Relaxed surfaces of InPF6 (R-3m)

Miller indices refer to the conventional cell with roughly a = 5.5 Å, c = 14.9 Å. A slab's termination, or an adsorbate's site, needn't be the most stable one. Unless it was free, the lattice is the bulk crystal's, which may come from another functional.

A (01-12) slab (18 F, 3 In and 3 P atoms), relaxed in r2SCAN:
24
Lattice="5.3679 0 0 0 5.7232 0 0 0 24.279" pbc="T T F"
F 1.149 5.584 7.249
F 4.219 5.584 7.249
F 0 1.818 7.594
P 0 0.339 8.258
In 2.684 3.155 8.341
F 0 4.602 8.971
F 1.142 0.833 9.316
F 4.225 0.833 9.316
F 1.539 3.137 11.072
F 3.829 3.137 11.072
F 2.684 5.056 11.552
In 0 0.689 12.14
P 2.684 3.55 12.14
F 2.684 2.044 12.727
F 1.539 3.963 13.207
F 3.829 3.963 13.207
F 1.142 0.545 14.963
F 4.225 0.545 14.963
F 0 2.498 15.308
In 2.684 3.945 15.938
P 0 1.038 16.021
F 0 5.283 16.685
F 1.149 1.516 17.03
F 4.219 1.516 17.03

A (11-26) slab (36 F, 6 In and 6 P atoms), relaxed in r2SCAN:
48
Lattice="7.8466 0 0 -3.6722 8.5415 0 0 0 26.2161" pbc="T T F"
F 0.977 4.954 7.141
F -0.258 6.535 8.263
F 2.028 6.559 8.407
P 0.866 5.438 8.637
In 4.749 5.555 8.808
F -2.674 8.322 8.858
F -0.281 4.356 8.973
F 2.005 4.381 9.113
F -0.398 1.249 9.933
F 1.871 1.421 10.21
F 0.773 5.955 10.217
P 0.774 0.252 10.383
In 4.694 0.065 10.544
F 5.188 3.197 10.586
F 3.857 7.587 10.576
F -1.728 7.763 10.859
F 3.77 4.771 11.448
F 0.548 0.685 11.928
In 0.983 3.697 11.944
F -1.835 4.89 11.881
P 4.876 3.756 12.07
F 3.732 2.627 12.258
F 5.974 2.745 12.695
F 1.631 6.771 12.663
F 0.209 8.347 13.521
F 4.552 4.321 13.553
F 2.451 8.465 13.958
P 1.308 7.335 14.146
F 1.461 1.866 14.288
F 0.172 6.202 14.335
In -2.646 7.395 14.273
F 2.414 6.32 14.769
F 0.065 3.328 15.357
F 2.326 3.505 15.64
F 0.995 7.895 15.631
In 5.162 2.486 15.672
P 1.235 2.299 15.833
F 0.138 1.129 16.006
F 5.411 5.137 15.999
F 2.407 1.302 16.283
F 4.179 6.711 17.103
F -1.383 6.736 17.243
F 1.01 2.77 17.358
In 1.434 5.537 17.408
P 5.317 5.653 17.58
F 4.155 4.533 17.809
F -1.405 4.557 17.953
F 5.206 6.138 19.076

A (02-21) slab (60 F, 10 In and 10 P atoms), relaxed in r2SCAN with the first 30 atoms held:
80
Lattice="10.1096 0 0 2.8501 10.3505 0 0 0 25.8337" pbc="T T F"
F 2.906 0.388 11.423
F 3.723 3.355 11.423
F 4.331 5.563 11.423
F 5.148 8.53 11.423
F 7.961 0.592 11.76
In 10.11 2.784 11.769
F 2.149 4.976 11.779
F 9.386 5.767 11.76
In 11.535 7.959 11.769
F 3.574 10.151 11.779
F 5.778 0.005 12.116
F 6.387 2.213 12.116
F 7.204 5.18 12.116
F 7.812 7.388 12.116
P 6.87 0.892 12.917
P 8.295 6.067 12.917
F 7.961 1.78 13.718
F 8.778 4.746 13.718
F 9.386 6.955 13.718
F 10.203 9.922 13.718
F 5.778 1.193 14.074
F 2.906 1.984 14.054
In 5.055 4.176 14.064
F 7.204 6.368 14.074
F 4.331 7.159 14.054
In 6.48 9.351 14.064
F 0.724 1.397 14.41
F 1.332 3.605 14.41
F 2.149 6.572 14.41
F 2.757 8.78 14.41
F 10.52 7.933 7.119
F 9.093 2.748 7.211
In 10.987 5.129 7.541
F 6.817 2.851 7.558
F 8.113 4.761 7.621
F 8.294 7.807 7.607
F 9.361 9.835 7.731
P 8.124 3.306 8.351
P 9.598 8.382 8.354
F 9.826 6.877 9.034
F 8.188 1.916 9.148
F 9.477 3.822 9.192
F 10.889 8.9 9.159
F 7.211 3.925 9.543
F 4.314 4.378 9.46
F 5.772 9.557 9.465
In 5.172 1.271 9.562
In 6.452 6.676 9.606
F 8.666 8.763 9.641
F 1.336 0.83 9.826
F 2.134 3.785 9.825
F 2.739 5.994 9.82
F 3.587 8.962 9.822
P 3.24 4.672 10.624
P 4.654 9.862 10.607
P 1.826 2.273 15.227
P 3.24 7.463 15.21
F 2.294 0.955 16.008
F 2.893 3.173 16.012
F 3.741 6.141 16.013
F 4.346 8.349 16.009
F 7.923 3.372 16.192
In 10.138 5.459 16.228
In 8.567 0.514 16.271
F 9.379 8.209 16.29
F 10.818 2.578 16.369
F 2.166 7.757 16.374
F 7.113 8.313 16.641
F 5.701 3.234 16.675
F 8.402 10.219 16.685
F 6.764 5.258 16.8
P 6.991 3.753 17.48
P 8.465 8.828 17.483
F 7.228 2.3 18.103
F 8.295 4.328 18.226
F 8.476 7.374 18.213
In 5.602 7.006 18.292
F 9.772 9.283 18.276
F 7.496 9.387 18.623
F 6.069 4.202 18.715

A (10-11) slab (36 F, 6 In and 6 P atoms), relaxed in r2SCAN:
48
Lattice="5.7232 0 0 -0.6886 9.482 0 0 0 27.6146" pbc="T T F"
In 5.605 0.108 7.638
F 0.272 2.993 7.868
F 2.714 7.419 7.889
F 1.793 9.384 8.581
F 0.627 7.429 8.855
F 4.085 2.437 8.974
F 4.915 4.583 9.142
P 2.11 7.934 9.275
P 5.494 3.114 9.389
F 0.357 1.572 9.661
F 3.591 8.507 9.7
F 1.192 3.701 9.845
F 2.429 6.535 9.981
F 1.512 8.5 10.668
F 4.999 3.157 10.937
In 5.047 6.29 11.482
In 2.577 1.727 11.667
F 5.695 0.22 12.226
F 2.887 4.542 12.398
F 0.761 4.369 13.244
F 1.83 6.392 13.233
F 3.206 9.092 13.492
F 4.809 1.699 13.727
P 5.379 0.183 13.807
P 2.173 4.924 13.807
F -0.463 8.148 13.888
F 1.14 0.755 14.123
F 2.516 3.456 14.381
F 3.585 5.479 14.37
F 1.459 5.306 15.216
F 5.063 0.146 15.389
In 1.769 8.121 15.948
In 5.023 3.557 16.133
F 5.07 6.691 16.678
F 2.834 1.348 16.946
F 1.917 3.312 17.633
F 3.154 6.147 17.77
F 0.755 1.341 17.915
F 3.989 8.275 17.953
P 4.575 6.733 18.226
P 2.236 1.914 18.34
F 5.154 5.265 18.473
F 0.261 7.411 18.641
F 3.719 2.418 18.76
F 2.553 0.463 19.034
F 1.632 2.429 19.726
F 4.074 6.854 19.747
In 5.153 0.257 19.976
